Relaxed surfaces of Ti5N6 (C2/m)

Miller indices refer to the conventional cell with roughly a = 5.1 Å, b = 8.9 Å, c = 5.1 Å, beta = 109.5°. A slab's termination, or an adsorbate's site, needn't be the most stable one. Unless it was free, the lattice is the bulk crystal's, which may come from another functional.

A (131) slab (30 N and 25 Ti atoms), relaxed in r2SCAN:
55
Lattice="6.6219 0 0 -2.6272 7.9563 0 0 0 23.2387" pbc="T T F"
N 2.991 7.601 7.237
N 2.981 0.968 7.423
N 4.176 3.569 7.438
Ti 4.985 1.681 7.54
N 0.343 2.183 7.47
Ti 2.235 3.012 7.484
N 1.8 5.014 7.462
Ti 3.723 5.58 7.536
N -0.999 6.392 7.481
Ti 0.947 0.285 7.591
Ti 1.103 6.918 7.558
N 2.301 2.965 9.398
N 1.051 0.325 9.52
N 4.97 1.686 9.469
N 3.694 5.563 9.482
Ti -0.988 6.197 9.498
N 0.979 6.915 9.488
Ti 3.022 0.976 9.576
Ti 0.315 2.335 9.568
Ti 4.342 3.638 9.571
N -0.314 4.284 9.602
Ti 1.666 4.95 9.577
N -0.964 6.291 11.547
Ti 1.003 0.301 11.593
N 2.981 0.925 11.613
Ti 4.919 1.618 11.554
N 0.292 2.264 11.619
N 4.374 3.65 11.619
N 1.684 4.989 11.626
Ti 3.662 5.613 11.646
Ti 1.019 6.935 11.619
Ti -0.253 4.296 11.684
N 3.002 7.579 11.692
N 4.98 1.63 13.636
Ti 3 0.964 13.662
Ti 0.324 2.276 13.667
Ti 4.351 3.578 13.671
Ti 1.643 4.937 13.663
N 3.614 5.588 13.718
Ti 3.026 7.673 13.74
N 0.972 0.35 13.757
N 2.364 2.948 13.841
N -0.304 4.228 13.77
N 1.059 6.956 13.751
Ti 3.719 5.629 15.648
Ti 0.943 0.334 15.703
Ti -0.319 4.232 15.699
Ti 0.936 6.952 15.68
N 2.866 0.9 15.776
N 0.49 2.344 15.8
Ti 2.431 2.902 15.755
N 4.322 3.73 15.769
N 1.685 4.945 15.815
N 3.037 7.478 15.758
N -0.953 6.27 16.002

A (10-1) slab (30 N and 25 Ti atoms), relaxed in r2SCAN:
55
Lattice="5.9289 0 0 0 8.8918 0 0 0 23.2129" pbc="T T F"
N 4.483 0 7.202
N 1.466 0 7.435
N 1.582 2.861 7.423
Ti 2.924 4.446 7.444
N 1.582 6.031 7.423
Ti 5.894 1.519 7.533
N 4.373 2.853 7.467
N 4.373 6.039 7.467
Ti 5.894 7.373 7.533
Ti 2.994 1.455 7.578
Ti 2.994 7.437 7.578
N 2.963 4.446 9.355
Ti 1.456 0 9.521
N 0.029 1.53 9.469
N 2.906 1.514 9.514
Ti 1.457 3.037 9.548
Ti 4.454 2.987 9.538
Ti 1.457 5.855 9.548
Ti 4.454 5.905 9.538
N 0.029 7.362 9.469
N 2.906 7.378 9.514
N 5.903 4.446 9.562
N 1.479 0 11.555
Ti 5.912 1.416 11.606
Ti 2.947 1.479 11.606
N 1.425 2.914 11.601
N 4.469 2.914 11.612
Ti 5.912 4.446 11.606
N 1.425 5.977 11.601
N 4.469 5.977 11.612
Ti 2.947 7.413 11.606
Ti 5.912 7.476 11.606
N 4.415 0 11.658
Ti 4.438 0 13.691
N 2.988 1.514 13.699
N 5.865 1.53 13.744
Ti 1.44 2.987 13.675
Ti 4.437 3.037 13.665
N 5.921 4.446 13.651
Ti 1.44 5.905 13.675
Ti 4.437 5.855 13.665
N 2.988 7.378 13.699
N 5.865 7.362 13.744
N 2.932 4.446 13.858
Ti 2.901 1.455 15.635
Ti 2.901 7.437 15.635
Ti 0 1.519 15.68
N 1.522 2.853 15.746
N 1.522 6.039 15.746
Ti 0 7.373 15.68
N 4.428 0 15.778
N 4.312 2.861 15.79
Ti 2.971 4.446 15.769
N 4.312 6.031 15.79
N 1.412 0 16.011

A (021) slab (24 N and 20 Ti atoms), relaxed in r2SCAN:
44
Lattice="5.1422 0 0 -0.8669 6.5649 0 0 0 27.2071" pbc="T T F"
N 2.39 1.471 7.463
Ti 1.536 3.129 7.816
N 0.797 5.071 7.945
Ti 0.98 0.406 8.272
N -0.037 2.359 8.346
Ti 4.416 4.262 8.909
N 3.51 6.125 8.992
Ti 3.475 1.481 9.106
N 2.646 3.381 9.419
Ti 1.839 5.22 9.725
N 1.773 0.488 10.009
N -0.007 4.413 10.641
Ti 4.276 6.304 10.977
N 4.236 1.568 11.158
Ti 3.435 3.429 11.501
N 2.545 5.36 11.625
Ti 2.603 0.703 11.979
N 1.768 2.585 12.289
Ti 0.876 4.488 12.518
N 0.064 6.385 12.763
Ti 0.033 1.652 13.01
N 4.333 3.527 13.318
N 3.41 0.865 13.889
Ti 2.568 2.741 14.197
N 1.669 4.572 14.444
Ti 0.858 6.469 14.689
N 0.833 1.807 14.918
Ti -0.003 3.689 15.228
N 4.331 5.597 15.583
Ti 4.308 0.963 15.707
N 3.506 2.825 16.049
Ti 2.6 4.653 16.23
N 1.741 6.544 16.566
N 0.827 3.904 17.199
Ti -0.106 5.737 17.482
N -0.046 1.011 17.788
Ti 4.268 2.911 18.101
N 3.366 4.832 18.215
Ti 3.327 0.13 18.298
N 2.638 2.033 18.861
Ti 1.621 3.986 18.935
N 0.937 5.886 19.262
Ti 1.065 1.263 19.392
N 0.211 2.921 19.744

A (11-1) slab (36 N and 30 Ti atoms), relaxed in r2SCAN:
66
Lattice="5.9289 0 0 -2.9471 9.8293 0 0 0 26.0694" pbc="T T F"
Ti 4.451 0.434 7.411
N 2.905 9.218 7.944
N 0.083 9.242 7.97
N 1.52 4.27 8.142
N 4.475 4.274 8.189
Ti 0.052 3.252 8.733
Ti -1.438 8.087 8.724
Ti 2.983 3.245 8.764
N 4.468 1.604 8.881
Ti 1.465 8.002 8.86
N 0.006 6.701 9.136
N 1.51 1.773 9.279
N 3.004 6.747 9.267
Ti -1.408 5.43 9.764
Ti 1.484 5.433 9.766
Ti 0.028 0.548 9.91
Ti 2.947 0.464 9.931
N -1.502 8.991 10.429
N 0.08 4.088 10.48
N 2.933 4.055 10.491
N 1.56 8.976 10.512
Ti 1.503 2.639 11.179
Ti 3.005 7.518 11.204
N 0.06 1.299 11.76
N 2.951 1.304 11.777
N -1.504 6.204 11.779
N 1.578 6.202 11.799
Ti 3 4.844 12.403
Ti 0.041 4.932 12.382
Ti 1.524 9.823 12.404
Ti -1.44 9.771 12.469
N 1.503 3.561 12.983
N 2.994 8.455 12.993
N 4.496 3.602 13.077
N 0.057 8.496 13.087
Ti 3.001 2.286 13.6
Ti 0.036 2.234 13.666
Ti 1.519 7.125 13.688
Ti -1.44 7.213 13.667
N 1.556 0.924 14.293
N 4.448 0.929 14.31
N -0.017 5.855 14.27
N 3.064 5.853 14.291
Ti 4.484 4.539 14.866
Ti 0.057 9.418 14.891
N 0 3.081 15.557
N 3.062 3.066 15.641
N -1.373 8.002 15.579
N 1.48 7.969 15.59
Ti 1.56 1.764 16.138
Ti 4.48 1.679 16.16
Ti 0.076 6.624 16.303
Ti 2.968 6.627 16.305
N 2.998 0.455 16.79
N -1.443 5.31 16.802
N 1.554 5.356 16.934
N 0.039 0.624 17.189
Ti 0.095 4.055 17.209
Ti 2.998 3.97 17.345
Ti -1.423 8.812 17.305
Ti 1.508 8.805 17.337
N 0.04 7.787 17.928
N 3.015 7.782 17.881
N 1.477 2.815 18.1
N 4.584 2.839 18.126
Ti 0.057 1.794 18.658

A (110) slab (18 N and 15 Ti atoms), relaxed in r2SCAN:
33
Lattice="5.1222 0 0 -0.8554 5.0641 0 0 0 26.7306" pbc="T T F"
N -0.069 3.279 7.45
Ti 0.658 5.013 7.815
N 2.492 1.727 8.115
Ti 3.486 3.481 8.503
N -0.01 0.42 8.785
Ti 0.88 2.387 9.005
N 1.655 4.263 9.29
Ti 3.385 0.981 9.847
N 4.296 2.86 10.112
Ti -0.054 4.765 10.637
N 1.663 1.534 10.857
N 4.277 0.362 11.603
Ti 0.021 2.24 11.914
N 0.818 4.08 12.327
Ti 2.579 0.882 12.672
N 3.438 2.733 13.083
Ti 4.262 4.644 13.365
N 0.818 1.49 13.648
Ti 1.678 3.341 14.059
N 3.438 0.143 14.403
Ti 4.235 1.983 14.817
N -0.021 3.861 15.128
N 2.594 2.689 15.874
Ti 3.455 4.522 16.094
N -0.04 1.363 16.619
Ti 0.871 3.242 16.883
N 1.746 5.024 17.441
Ti 3.376 1.836 17.726
N 4.267 3.803 17.945
Ti 0.77 0.742 18.227
N 1.764 2.496 18.616
Ti 2.743 4.274 18.915
N 4.325 0.944 19.281
